Relaxed structures from a DFT study of interstitial O in amorphous In-Zn oxide (In:Zn = 1:2)

They can include metastable forms and reference structures, such as a clean host or a free molecule. Learned potentials proposed many of the starting structures, and made any amorphous part.

A periodic cell (In24O85Zn48), relaxed in r2SCAN:
157
Lattice="12.443 0 0 0 12.443 0 0 0 12.443" pbc="T T T"
In 1.6 10.938 0.011
O 11.49 11.473 0.03
O 8.807 5.984 0.084
O 1.518 6.503 0.155
O 8.916 9.564 0.216
O 3.8 10.764 0.23
Zn 7.695 1.827 0.511
In 3.736 6.122 0.533
In 11.033 9.486 0.617
In 4.354 0.377 0.66
O 4.197 8.173 1.012
O 2.159 0.21 1.134
O 4.792 2.374 1.147
Zn 0.719 1.564 1.245
O 8.459 0.084 1.325
O 11.111 1.959 1.304
Zn 6.135 7.668 1.322
O 0.704 9.611 1.391
O 5.78 5.708 1.512
O 11.213 7.523 1.492
O 6.52 10.429 1.453
Zn 3.161 3.232 1.806
O 0.797 3.711 1.752
In 7.863 5.136 1.902
In 0.941 7.559 1.866
In 10.494 12.419 1.887
O 7.602 2.995 2.105
In 4.436 10.025 2.141
In 8.304 9.599 2.3
Zn 11.352 3.583 2.384
O 3.268 5.154 2.437
O 7.786 7.602 2.399
O 10.31 10.271 2.56
Zn 6.852 12.018 2.639
O 4.589 12.081 2.732
O 0.016 0.033 2.844
Zn 5.761 2.556 2.818
O 9.818 4.82 2.763
Zn 10.598 6.575 3.043
Zn 2.587 0.086 3.139
Zn 0.627 10.602 3.103
Zn 1.502 4.835 3.2
O 2.566 2.013 3.258
O 0.059 6.137 3.331
O 2.287 7.696 3.466
Zn 8.353 1.879 3.648
In 5.016 5.529 3.553
O 5.161 8.945 3.713
O 6.554 1.058 3.835
O 9.87 0.66 3.972
O 7.131 5.364 4.002
O 2.417 10.785 4.018
O 7.77 10.771 3.989
O 11.438 3.144 4.309
O 4.948 3.534 4.381
Zn 7.942 7.086 4.361
O 12.424 9.281 4.399
Zn 10.539 9.43 4.381
In 11.947 1.098 4.569
Zn 9.609 4.096 4.599
O 9.914 7.517 4.58
Zn 4.983 0.32 4.747
In 0.719 7.389 4.869
In 3.58 8.428 4.935
Zn 6.357 9.812 4.987
O 1.867 4.677 5.105
Zn 8.955 11.816 5.149
In 2.922 2.753 5.162
O 8.235 2.953 5.296
O 4.474 6.489 5.343
Zn 6.528 3.884 5.546
O 7.299 8.266 5.722
Zn 1.32 10.327 5.687
O 0.09 11.867 5.808
O 0.892 2.101 5.914
O 5.591 11.339 5.922
In 12.406 4.149 5.977
O 9.97 10.34 5.995
O 3.689 0.989 6.075
O 10.354 4.791 6.226
Zn 10.524 6.725 6.312
O 1.861 8.492 6.298
Zn 3.301 5.418 6.433
O 0.05 6.32 6.523
Zn 5.951 7.281 6.704
O 4.608 8.896 6.716
Zn 8.661 9.111 6.816
O 8.577 0.103 6.982
Zn 8.107 1.96 6.974
O 6.485 5.331 6.993
O 7.933 5.661 7.146
O 3.246 3.629 7.154
Zn 11.174 11.311 7.158
In 1.322 0.517 7.252
Zn 6.799 11.919 7.337
O 6.295 2.661 7.4
In 4.228 10.824 7.477
O 2.147 11.041 7.606
O 9.782 7.782 7.683
Zn 9.342 4.383 7.821
Zn 1.31 7.271 7.766
In 4.375 1.95 7.971
O 7.588 10.226 8.042
O 12.28 3.683 8.094
O 3.048 6.422 8.118
O 11.858 0.369 8.244
O 5.258 0.026 8.489
Zn 11.175 2.136 8.548
O 9.225 2.576 8.453
Zn 1.78 3.424 8.505
Zn 4.138 7.967 8.468
O 2.351 1.58 8.749
Zn 6.25 4.118 8.701
Zn 8.227 6.713 8.832
O 6.093 7.578 8.76
Zn 8.964 11.313 8.793
O 10.81 10.484 9.043
O 0.132 7.274 9.29
O 3.944 9.693 9.344
O 9.877 5.402 9.44
In 10.653 8.42 9.471
Zn 2.078 10.385 9.51
In 11.939 5.227 9.551
Zn 6.911 9.209 9.555
O 4.576 3.628 9.651
Zn 3.389 5.285 9.754
O 1.521 4.689 9.999
O 7.179 5.202 9.953
O 8.616 8.198 10.057
Zn 8.96 1.647 10.215
O 10.968 1.644 10.435
In 11.465 12.069 10.413
Zn 5.411 12.309 10.419
Zn 5.955 6.524 10.534
O 1.163 11.805 10.542
O 8.873 12.169 10.484
Zn 1.983 1.183 10.662
O 6.139 10.502 10.793
O 4.055 6.722 10.914
Zn 8.734 4.692 10.997
O 3.896 1.005 11.099
Zn 0.901 7.71 11.115
O 2.019 9.245 11.136
O 11.358 8.113 11.43
In 4.413 9.1 11.433
Zn 4.393 2.882 11.462
O 8.781 2.889 11.696
O 11.532 4.727 11.67
O 0.899 2.232 11.82
O 6.35 7.935 11.817
Zn 8.303 7.831 11.934
Zn 10.921 2.746 11.99
O 6.378 0.572 12.079
In 1.158 4.293 12.129
In 7.659 11.266 12.103
O 3.244 4.161 12.34
Zn 10.767 6.366 12.436

A periodic cell (In24O85Zn48), relaxed in HSE06:
157
Lattice="12.443 0 0 0 12.443 0 0 0 12.443" pbc="T T T"
In 1.631 10.919 0.013
O 11.444 11.474 0.025
O 8.81 5.982 0.1
O 1.518 6.517 0.165
O 8.911 9.575 0.214
O 3.811 10.76 0.23
Zn 7.706 1.824 0.508
In 3.73 6.135 0.538
In 11.023 9.494 0.612
In 4.35 0.381 0.661
O 4.21 8.177 1.005
O 2.155 0.197 1.121
O 4.773 2.371 1.148
Zn 0.709 1.555 1.233
O 8.461 0.082 1.325
O 11.107 1.96 1.303
Zn 6.143 7.656 1.312
O 0.695 9.619 1.372
O 6.526 10.427 1.449
O 5.788 5.707 1.52
O 11.218 7.536 1.484
Zn 3.155 3.249 1.808
O 0.808 3.722 1.754
In 7.867 5.127 1.914
In 0.936 7.576 1.859
In 10.488 12.423 1.886
O 7.599 2.999 2.101
In 4.463 10.028 2.127
In 8.305 9.615 2.288
Zn 11.364 3.572 2.397
O 3.28 5.174 2.439
O 7.788 7.63 2.396
O 10.3 10.276 2.551
Zn 6.857 12.018 2.633
O 4.591 12.075 2.716
O 12.44 0.048 2.842
Zn 5.759 2.55 2.81
O 9.82 4.82 2.771
Zn 10.606 6.576 3.032
Zn 2.593 0.099 3.123
Zn 0.622 10.613 3.088
Zn 1.511 4.861 3.202
O 2.576 2.023 3.262
O 0.072 6.164 3.321
In 5.027 5.515 3.55
O 2.27 7.725 3.461
Zn 8.344 1.878 3.653
O 5.127 8.965 3.72
O 6.55 1.056 3.829
O 9.87 0.66 3.974
O 7.134 5.378 3.99
O 2.391 10.821 4.01
O 7.766 10.766 3.983
O 11.446 3.133 4.32
Zn 7.948 7.104 4.346
O 4.955 3.538 4.374
O 12.415 9.303 4.394
Zn 10.532 9.437 4.38
In 11.943 1.092 4.571
Zn 9.622 4.096 4.612
O 9.924 7.517 4.574
Zn 4.995 0.309 4.755
In 0.706 7.426 4.853
In 3.58 8.394 4.939
Zn 6.351 9.807 4.98
O 1.862 4.653 5.106
In 2.914 2.746 5.162
Zn 8.948 11.815 5.152
O 8.238 2.955 5.296
O 4.476 6.472 5.333
Zn 6.53 3.879 5.546
O 7.3 8.267 5.721
Zn 1.332 10.347 5.665
O 0.084 11.877 5.818
O 0.887 2.088 5.918
O 5.577 11.323 5.935
In 12.412 4.145 5.978
O 9.964 10.344 5.999
O 3.704 1.006 6.063
O 10.376 4.791 6.232
Zn 10.53 6.725 6.309
O 1.858 8.502 6.282
Zn 3.293 5.41 6.433
O 0.06 6.329 6.484
Zn 5.959 7.277 6.704
O 4.594 8.881 6.715
Zn 8.664 9.104 6.824
O 8.55 0.099 6.985
Zn 8.102 1.96 6.978
O 6.523 5.326 6.997
O 3.245 3.618 7.149
O 7.934 5.647 7.158
Zn 11.182 11.3 7.163
In 1.312 0.517 7.258
O 6.286 2.65 7.412
Zn 6.784 11.895 7.352
In 4.223 10.803 7.48
O 2.16 11.056 7.606
Zn 1.297 7.264 7.748
O 9.797 7.781 7.689
Zn 9.367 4.379 7.828
In 4.368 1.94 7.954
O 12.283 3.689 8.095
O 3.034 6.422 8.114
O 7.594 10.216 8.055
O 11.87 0.357 8.258
O 9.241 2.567 8.442
O 5.236 0.015 8.491
Zn 1.784 3.418 8.506
Zn 4.14 7.96 8.472
Zn 11.188 2.127 8.556
O 2.351 1.571 8.744
Zn 6.231 4.116 8.706
Zn 8.24 6.691 8.846
O 6.089 7.569 8.759
Zn 8.961 11.316 8.799
O 10.806 10.484 9.058
O 0.122 7.265 9.286
O 3.945 9.687 9.348
O 9.893 5.39 9.451
In 10.65 8.42 9.472
Zn 2.089 10.399 9.517
In 11.947 5.223 9.56
Zn 6.917 9.196 9.562
O 4.562 3.632 9.651
Zn 3.375 5.294 9.766
O 1.516 4.682 10.005
O 7.178 5.194 9.957
O 8.625 8.183 10.059
Zn 8.967 1.646 10.207
O 10.97 1.618 10.439
In 11.473 12.057 10.421
Zn 5.403 12.301 10.424
Zn 5.958 6.526 10.533
O 8.825 12.176 10.48
O 1.159 11.795 10.567
Zn 1.982 1.174 10.664
O 6.138 10.494 10.8
O 4.06 6.721 10.925
Zn 8.728 4.694 11.01
O 3.893 1.005 11.111
Zn 0.897 7.72 11.114
O 2.03 9.245 11.137
O 11.355 8.127 11.424
In 4.425 9.101 11.436
Zn 4.378 2.889 11.464
O 8.788 2.884 11.69
O 11.548 4.731 11.671
O 0.905 2.244 11.82
O 6.355 7.937 11.81
Zn 8.306 7.837 11.938
Zn 10.932 2.738 11.982
O 6.367 0.562 12.098
In 1.161 4.296 12.137
In 7.651 11.271 12.102
O 3.24 4.184 12.343
Zn 10.769 6.372 12.431

A periodic cell (In24O85Zn48, charge -1, net moment 1 μB), relaxed in r2SCAN:
157
Lattice="12.443 0 0 0 12.443 0 0 0 12.443" pbc="T T T"
O 11.574 11.462 0.016
O 8.813 6.013 0.094
O 1.531 6.519 0.116
O 8.978 9.548 0.214
O 3.68 10.758 0.336
In 3.775 6.146 0.534
Zn 7.757 1.832 0.574
In 11.075 9.471 0.592
In 4.375 0.324 0.667
O 4.091 8.219 1.033
O 2.111 0.302 1.064
Zn 0.712 1.658 1.147
O 4.791 2.339 1.197
O 8.522 0.068 1.337
O 11.137 1.961 1.26
O 0.744 9.611 1.405
O 6.568 10.354 1.415
O 5.786 5.834 1.546
O 11.274 7.521 1.475
Zn 6.052 7.911 1.459
O 0.761 3.751 1.697
Zn 3.192 3.258 1.792
In 1.021 7.562 1.843
In 7.862 5.19 1.889
In 10.528 12.435 1.887
O 7.595 3.033 2.136
Zn 11.324 3.585 2.343
In 8.372 9.638 2.293
O 7.803 7.646 2.393
In 3.866 9.961 2.371
O 3.281 5.184 2.468
O 10.398 10.277 2.566
Zn 6.692 11.889 2.629
O 9.836 4.851 2.733
O 4.52 12.029 2.745
O 0.028 0.056 2.867
Zn 5.772 2.546 2.87
Zn 10.666 6.577 3.029
Zn 2.475 0.189 3.058
Zn 0.492 10.602 3.096
Zn 1.501 4.772 3.19
O 2.523 2.102 3.251
O 0.148 6.179 3.303
O 2.385 7.833 3.468
In 5.068 5.471 3.556
Zn 8.316 1.834 3.655
O 5.11 8.934 3.688
O 6.541 0.978 3.789
O 2.37 10.812 3.829
O 9.884 0.661 3.986
O 7.181 5.389 4.019
O 7.775 10.745 3.996
O 11.452 3.173 4.278
Zn 7.984 7.13 4.32
Zn 10.555 9.431 4.404
O 5.019 3.537 4.454
O 9.955 7.533 4.544
O 0.006 9.286 4.46
In 11.941 1.117 4.589
Zn 9.595 4.085 4.554
Zn 4.931 0.28 4.718
In 0.797 7.4 4.853
Zn 6.34 9.781 4.96
O 1.875 4.721 5.11
In 3.737 8.222 5.077
Zn 8.928 11.826 5.148
In 2.934 2.779 5.163
O 8.235 2.938 5.266
O 4.68 6.342 5.475
Zn 1.394 10.309 5.646
Zn 6.671 4.097 5.714
O 7.308 8.257 5.706
O 0.143 11.847 5.784
O 0.88 2.116 5.91
O 5.542 11.294 5.889
O 3.66 0.996 6.033
In 12.383 4.176 5.97
O 9.962 10.352 5.993
O 10.308 4.847 6.171
Zn 10.523 6.766 6.299
O 1.951 8.463 6.29
Zn 3.338 5.375 6.488
O 0.039 6.359 6.492
Zn 6.235 7.047 6.798
O 4.71 8.838 6.797
Zn 8.63 9.147 6.815
O 8.522 0.11 6.973
Zn 8.068 1.974 6.968
O 7.416 5.437 7.114
Zn 11.2 11.298 7.139
In 1.322 0.512 7.248
O 3.196 3.602 7.165
Zn 6.745 11.923 7.301
O 6.256 2.78 7.356
In 4.24 10.75 7.521
O 2.152 11.01 7.58
Zn 9.117 4.511 7.678
O 9.656 7.731 7.669
Zn 1.316 7.257 7.769
In 4.369 1.956 7.943
O 7.559 10.242 8.048
O 12.267 3.692 8.065
O 3.05 6.42 8.12
O 11.823 0.398 8.188
O 9.219 2.7 8.342
O 5.182 -0.001 8.418
Zn 11.083 2.162 8.473
Zn 1.743 3.405 8.533
Zn 4.211 7.912 8.511
O 2.35 1.569 8.736
Zn 8.122 6.618 8.815
O 6.148 7.522 8.8
Zn 8.931 11.338 8.798
O 10.796 10.46 8.987
Zn 6.434 3.67 9.123
O 0.08 7.276 9.244
O 9.807 5.415 9.386
In 10.576 8.399 9.447
O 3.931 9.633 9.4
In 11.874 5.226 9.498
Zn 2.05 10.382 9.498
Zn 6.914 9.225 9.585
O 4.504 3.599 9.672
Zn 3.405 5.26 9.743
O 6.861 1.784 9.805
O 1.494 4.737 9.964
O 7.15 5.157 10.067
O 8.565 8.154 10.07
Zn 8.789 1.675 10.192
Zn 5.663 0.166 10.348
O 10.835 1.66 10.355
In 11.389 12.092 10.377
O 1.116 11.857 10.471
O 8.996 12.095 10.538
Zn 5.963 6.521 10.621
Zn 2.016 1.179 10.654
O 6.163 10.611 10.76
O 4.062 6.678 10.917
Zn 8.778 4.696 11.017
O 3.927 0.988 11.124
Zn 0.871 7.717 11.071
O 1.901 9.303 11.119
O 11.331 8.102 11.397
Zn 4.361 2.864 11.481
In 4.467 9.24 11.503
O 11.51 4.752 11.62
O 0.848 2.289 11.704
O 8.842 2.913 11.773
Zn 10.92 2.74 11.923
O 6.301 7.999 11.873
Zn 8.261 7.843 11.964
In 1.153 4.345 12.077
In 7.693 11.251 12.127
O 6.416 0.562 12.228
O 3.236 4.162 12.38
Zn 10.768 6.386 12.42
In 1.495 11.007 12.411

A periodic cell (In24O85Zn48, charge -1, net moment 1 μB), relaxed in HSE06:
157
Lattice="12.443 0 0 0 12.443 0 0 0 12.443" pbc="T T T"
O 11.566 11.449 0.013
O 8.81 6.011 0.115
O 1.529 6.532 0.132
O 8.976 9.566 0.209
O 3.687 10.761 0.327
In 3.771 6.164 0.545
Zn 7.764 1.827 0.564
In 11.064 9.471 0.592
In 4.372 0.334 0.661
O 4.104 8.232 1.034
O 2.103 0.28 1.057
Zn 0.72 1.66 1.131
O 4.769 2.339 1.195
O 8.542 0.07 1.333
O 11.152 1.957 1.266
O 0.733 9.606 1.391
O 6.573 10.368 1.407
O 11.274 7.529 1.472
Zn 6.06 7.9 1.454
O 5.794 5.839 1.561
O 0.781 3.765 1.703
Zn 3.186 3.273 1.792
In 1.009 7.571 1.847
In 7.863 5.179 1.904
In 10.536 12.436 1.89
O 7.594 3.038 2.126
In 8.365 9.662 2.278
Zn 11.348 3.577 2.36
O 7.809 7.679 2.392
In 3.896 9.982 2.359
O 3.297 5.197 2.47
O 10.382 10.278 2.558
Zn 6.696 11.896 2.623
O 9.839 4.846 2.739
O 4.525 12.036 2.73
O 0.017 0.051 2.878
Zn 5.771 2.542 2.854
Zn 2.484 0.19 3.04
Zn 10.665 6.577 3.023
Zn 0.506 10.601 3.079
Zn 1.515 4.806 3.195
O 2.527 2.1 3.256
O 0.148 6.195 3.304
O 2.367 7.815 3.476
Zn 8.317 1.831 3.647
In 5.075 5.469 3.56
O 5.084 8.945 3.698
O 6.543 0.983 3.782
O 2.38 10.806 3.805
O 9.892 0.658 3.991
O 7.182 5.405 4.013
O 7.768 10.736 3.996
O 11.46 3.162 4.294
Zn 7.985 7.152 4.304
O 5.019 3.545 4.438
O 0.003 9.297 4.448
Zn 10.554 9.43 4.395
O 9.96 7.529 4.548
In 11.943 1.108 4.591
Zn 9.611 4.087 4.566
Zn 4.953 0.281 4.725
In 0.781 7.422 4.846
Zn 6.331 9.769 4.966
O 1.865 4.694 5.115
In 3.722 8.218 5.073
Zn 8.93 11.815 5.144
In 2.922 2.769 5.162
O 8.245 2.936 5.257
O 4.668 6.346 5.468
Zn 1.402 10.318 5.626
Zn 6.662 4.059 5.703
O 7.301 8.243 5.718
O 0.148 11.848 5.79
O 0.872 2.098 5.915
O 5.537 11.288 5.898
O 3.678 1.011 6.021
In 12.386 4.168 5.973
O 9.961 10.342 5.993
O 10.317 4.836 6.188
Zn 10.526 6.757 6.301
O 1.937 8.471 6.278
Zn 3.327 5.373 6.488
O 0.044 6.358 6.465
Zn 6.246 7.012 6.796
O 4.675 8.858 6.788
Zn 8.636 9.129 6.82
O 8.51 0.1 6.97
Zn 8.073 1.966 6.953
Zn 11.21 11.278 7.138
O 3.2 3.594 7.152
O 7.386 5.38 7.166
In 1.303 0.51 7.261
Zn 6.746 11.889 7.304
O 6.25 2.745 7.352
In 4.233 10.757 7.524
O 2.162 11.029 7.583
Zn 9.133 4.486 7.693
O 9.663 7.717 7.683
Zn 1.298 7.248 7.76
In 4.364 1.948 7.922
O 12.272 3.699 8.065
O 3.041 6.433 8.115
O 7.577 10.23 8.059
O 11.819 0.382 8.189
O 9.223 2.662 8.346
O 5.184 12.441 8.418
Zn 11.105 2.155 8.49
Zn 1.755 3.408 8.532
Zn 4.211 7.929 8.499
O 2.352 1.566 8.723
Zn 8.132 6.602 8.839
O 6.142 7.517 8.788
Zn 8.944 11.334 8.799
Zn 6.386 3.775 9.033
O 10.802 10.449 8.998
O 0.061 7.26 9.245
O 9.813 5.384 9.394
O 3.937 9.642 9.415
In 11.875 5.215 9.512
In 10.573 8.396 9.451
Zn 2.056 10.396 9.505
Zn 6.924 9.211 9.584
O 4.491 3.625 9.654
Zn 3.385 5.289 9.759
O 6.825 1.814 9.853
O 1.486 4.736 9.969
O 7.144 5.17 10.085
O 8.574 8.14 10.077
Zn 8.825 1.682 10.171
Zn 5.618 0.12 10.36
O 10.889 1.647 10.369
In 11.389 12.082 10.387
O 1.109 11.86 10.484
O 8.995 12.106 10.531
Zn 2.012 1.175 10.647
Zn 5.955 6.54 10.621
O 6.177 10.601 10.767
O 4.061 6.689 10.936
Zn 8.76 4.693 11.036
O 3.924 0.998 11.128
Zn 0.858 7.724 11.077
O 1.876 9.312 11.112
O 11.318 8.106 11.396
Zn 4.342 2.882 11.463
In 4.493 9.253 11.513
O 11.526 4.757 11.625
O 0.896 2.313 11.715
O 8.853 2.905 11.762
Zn 10.913 2.739 11.93
O 6.306 8.009 11.871
Zn 8.265 7.851 11.975
In 1.162 4.355 12.086
In 7.694 11.27 12.127
O 6.405 0.552 12.239
O 3.242 4.194 12.376
Zn 10.765 6.386 12.421
In 1.497 10.993 12.408

A periodic cell (In24O85Zn48, charge -2), relaxed in r2SCAN:
157
Lattice="12.443 0 0 0 12.443 0 0 0 12.443" pbc="T T T"
O 11.588 11.448 0.024
O 8.804 6.006 0.092
O 1.537 6.525 0.101
O 8.995 9.527 0.223
O 3.644 10.737 0.338
In 3.791 6.161 0.509
Zn 7.728 1.812 0.551
In 11.089 9.453 0.588
In 4.348 0.308 0.681
O 4.111 8.223 1.023
O 2.093 0.288 1.071
Zn 0.729 1.673 1.123
O 4.761 2.343 1.188
O 8.554 0.045 1.339
O 11.169 1.946 1.258
O 0.754 9.599 1.422
O 6.579 10.279 1.413
O 5.789 5.843 1.543
O 11.283 7.502 1.469
Zn 6.075 7.937 1.472
O 0.755 3.772 1.681
Zn 3.184 3.28 1.789
In 1.03 7.547 1.837
In 7.859 5.176 1.888
In 10.545 12.428 1.897
O 7.581 3.024 2.129
Zn 11.322 3.577 2.331
In 8.395 9.623 2.305
O 3.261 5.219 2.448
O 7.818 7.631 2.416
In 3.799 9.926 2.388
O 10.422 10.257 2.573
Zn 6.671 11.874 2.571
O 9.839 4.845 2.733
O 4.496 11.992 2.749
O 0.029 0.034 2.891
Zn 5.76 2.538 2.851
Zn 10.667 6.574 3.031
Zn 2.445 0.188 3.064
Zn 0.473 10.579 3.112
O 2.486 2.106 3.234
Zn 1.493 4.763 3.187
O 0.158 6.19 3.309
In 5.052 5.476 3.542
O 2.397 7.882 3.459
Zn 8.293 1.827 3.658
O 5.095 8.947 3.702
O 6.523 0.957 3.755
O 2.347 10.817 3.851
O 9.887 0.67 3.986
O 7.162 5.383 4.022
O 7.783 10.767 3.976
O 11.472 3.172 4.265
Zn 7.979 7.112 4.347
O 4.974 3.538 4.395
Zn 10.549 9.428 4.423
O 9.953 7.53 4.544
O -0.001 9.282 4.497
In 11.94 1.115 4.597
Zn 9.613 4.055 4.554
Zn 4.927 0.252 4.709
In 0.817 7.404 4.853
Zn 6.351 9.812 4.932
In 2.945 2.778 5.145
O 1.882 4.724 5.097
In 3.751 8.231 5.108
Zn 8.909 11.854 5.154
O 8.24 2.934 5.261
O 4.682 6.346 5.47
Zn 6.687 4.13 5.707
O 7.305 8.292 5.694
Zn 1.399 10.312 5.663
O 0.148 11.848 5.798
O 0.885 2.114 5.906
O 5.535 11.281 5.905
O 3.662 0.997 6.014
In 12.4 4.174 5.968
O 9.954 10.381 5.986
O 10.334 4.85 6.152
Zn 10.537 6.764 6.296
O 1.961 8.461 6.297
Zn 3.362 5.368 6.492
O 0.056 6.358 6.487
Zn 6.23 7.102 6.814
Zn 8.635 9.162 6.81
O 4.702 8.815 6.854
O 8.499 0.138 6.97
Zn 7.988 2 7.011
O 7.496 5.544 7.064
Zn 11.201 11.303 7.146
O 3.185 3.601 7.153
In 1.332 0.515 7.253
O 6.216 2.883 7.264
Zn 6.73 11.946 7.326
O 9.689 7.764 7.648
In 4.251 10.736 7.567
O 2.157 11.004 7.588
Zn 9.12 4.524 7.65
Zn 1.324 7.242 7.775
In 4.401 1.972 7.926
O 7.571 10.257 8.045
O 12.274 3.687 8.06
O 3.056 6.411 8.122
O 11.827 0.409 8.188
O 9.231 2.727 8.304
O 5.164 0 8.425
Zn 11.067 2.162 8.468
Zn 1.748 3.399 8.532
Zn 4.197 7.9 8.59
O 2.371 1.571 8.723
Zn 8.122 6.603 8.797
O 6.147 7.533 8.817
Zn 8.925 11.362 8.81
O 10.806 10.465 8.978
Zn 6.461 3.542 9.194
O 0.071 7.262 9.235
O 9.807 5.42 9.382
In 10.583 8.404 9.436
In 11.867 5.213 9.493
O 3.91 9.63 9.461
Zn 2.013 10.386 9.498
Zn 6.943 9.223 9.573
O 4.492 3.574 9.674
Zn 3.418 5.23 9.736
O 6.893 1.753 9.814
O 1.493 4.743 9.953
O 7.146 5.133 10.036
O 8.573 8.139 10.054
Zn 8.761 1.685 10.193
Zn 5.744 0.275 10.371
O 10.818 1.673 10.357
In 11.381 12.106 10.383
O 1.107 11.896 10.465
Zn 2.047 1.185 10.64
Zn 5.977 6.5 10.613
O 9.041 12.056 10.57
O 6.207 10.615 10.751
O 4.075 6.662 10.888
Zn 8.76 4.682 11.007
O 3.942 0.98 11.138
Zn 0.841 7.69 11.064
O 1.746 9.332 11.085
O 11.298 8.074 11.393
Zn 4.371 2.856 11.495
In 4.577 9.303 11.531
O 11.517 4.748 11.616
O 0.888 2.298 11.692
O 8.857 2.938 11.831
Zn 10.882 2.746 11.933
O 6.32 7.977 11.874
Zn 8.278 7.835 11.953
In 1.161 4.35 12.062
In 7.718 11.239 12.138
O 6.382 0.47 12.381
O 3.244 4.18 12.369
Zn 10.755 6.366 12.417
In 1.465 11.008 12.399

A periodic cell (In24O85Zn48, charge -2), relaxed in HSE06:
157
Lattice="12.443 0 0 0 12.443 0 0 0 12.443" pbc="T T T"
O 11.579 11.435 0.02
O 8.8 6.002 0.111
O 1.535 6.536 0.115
O 8.994 9.538 0.218
O 3.643 10.736 0.332
In 3.786 6.174 0.516
Zn 7.739 1.815 0.551
In 11.079 9.452 0.585
In 4.34 0.311 0.674
O 4.13 8.233 1.02
O 2.082 0.269 1.063
Zn 0.731 1.672 1.112
O 4.742 2.337 1.19
O 8.572 0.046 1.33
O 11.175 1.942 1.262
O 0.741 9.596 1.41
O 6.583 10.291 1.394
O 11.285 7.508 1.464
Zn 6.084 7.917 1.459
O 5.796 5.843 1.555
O 0.769 3.781 1.687
Zn 3.179 3.291 1.794
In 1.02 7.558 1.837
In 7.86 5.17 1.904
In 10.549 12.427 1.901
O 7.579 3.032 2.125
Zn 11.341 3.568 2.347
In 8.384 9.644 2.288
O 7.82 7.661 2.415
In 3.819 9.939 2.379
O 3.276 5.231 2.451
O 10.403 10.258 2.563
Zn 6.671 11.885 2.551
O 9.841 4.842 2.739
O 4.5 11.994 2.732
Zn 5.757 2.538 2.842
O 0.013 0.033 2.9
Zn 2.459 0.189 3.047
Zn 10.668 6.574 3.024
Zn 0.485 10.581 3.097
O 2.492 2.104 3.24
Zn 1.505 4.795 3.189
O 0.161 6.209 3.307
In 5.057 5.476 3.546
O 2.382 7.875 3.462
O 6.524 0.96 3.746
Zn 8.289 1.828 3.662
O 5.066 8.962 3.717
O 2.355 10.814 3.828
O 9.89 0.671 3.991
O 7.16 5.4 4.015
O 7.772 10.766 3.965
O 11.479 3.16 4.279
Zn 7.98 7.133 4.337
O 4.975 3.548 4.386
Zn 10.546 9.431 4.411
O 9.958 7.529 4.542
O 12.438 9.298 4.489
In 11.941 1.107 4.6
Zn 9.628 4.058 4.566
Zn 4.952 0.251 4.719
In 0.804 7.432 4.843
Zn 6.344 9.812 4.931
In 2.937 2.771 5.144
O 1.875 4.695 5.099
In 3.739 8.23 5.111
Zn 8.905 11.847 5.15
O 8.245 2.94 5.26
O 4.668 6.352 5.46
Zn 1.407 10.324 5.646
Zn 6.689 4.121 5.709
O 7.3 8.293 5.699
O 0.15 11.851 5.805
O 0.877 2.096 5.912
O 5.526 11.272 5.918
O 3.686 1.018 6
In 12.406 4.166 5.968
O 9.95 10.379 5.981
O 10.355 4.845 6.16
Zn 10.545 6.761 6.292
O 1.95 8.47 6.285
Zn 3.353 5.367 6.493
O 0.069 6.36 6.456
Zn 6.236 7.093 6.812
Zn 8.643 9.151 6.814
O 4.67 8.826 6.858
O 8.478 0.132 6.968
Zn 7.992 1.998 7.012
O 3.185 3.595 7.145
O 7.504 5.535 7.074
Zn 11.208 11.283 7.145
In 1.307 0.513 7.269
O 6.21 2.87 7.269
Zn 6.722 11.921 7.338
In 4.242 10.735 7.58
O 2.165 11.02 7.592
Zn 9.142 4.512 7.655
O 9.71 7.763 7.651
Zn 1.31 7.231 7.763
In 4.394 1.967 7.906
O 12.277 3.694 8.059
O 3.047 6.417 8.121
O 7.584 10.248 8.054
O 11.817 0.396 8.189
O 9.239 2.711 8.303
O 5.15 12.441 8.424
Zn 11.079 2.158 8.481
Zn 1.753 3.397 8.528
Zn 4.193 7.908 8.596
O 2.367 1.566 8.712
Zn 8.122 6.579 8.806
O 6.14 7.528 8.809
Zn 8.935 11.363 8.805
O 10.807 10.454 8.985
Zn 6.442 3.532 9.201
O 0.056 7.244 9.233
O 9.817 5.402 9.387
In 10.58 8.398 9.437
In 11.87 5.203 9.503
O 3.912 9.631 9.491
Zn 2.013 10.402 9.506
Zn 6.957 9.209 9.57
O 4.476 3.564 9.668
Zn 3.406 5.232 9.745
O 6.895 1.751 9.825
O 1.486 4.734 9.959
O 7.141 5.126 10.042
O 8.579 8.116 10.05
Zn 8.769 1.686 10.188
Zn 5.74 0.288 10.374
O 10.84 1.657 10.364
In 11.377 12.095 10.39
O 1.096 11.906 10.476
Zn 2.045 1.182 10.635
Zn 5.975 6.503 10.607
O 9.046 12.057 10.566
O 6.233 10.619 10.75
O 4.081 6.636 10.905
Zn 8.75 4.683 11.019
O 3.94 0.983 11.147
Zn 0.824 7.69 11.068
O 1.679 9.35 11.07
O 11.277 8.074 11.391
Zn 4.352 2.864 11.497
In 4.63 9.339 11.547
O 11.531 4.75 11.619
O 0.911 2.315 11.7
O 8.869 2.931 11.822
Zn 10.889 2.739 11.933
O 6.326 7.984 11.862
Zn 8.285 7.84 11.953
In 1.167 4.356 12.07
In 7.729 11.255 12.134
O 6.381 0.464 12.402
O 3.242 4.199 12.377
Zn 10.751 6.366 12.416
In 1.457 10.998 12.394
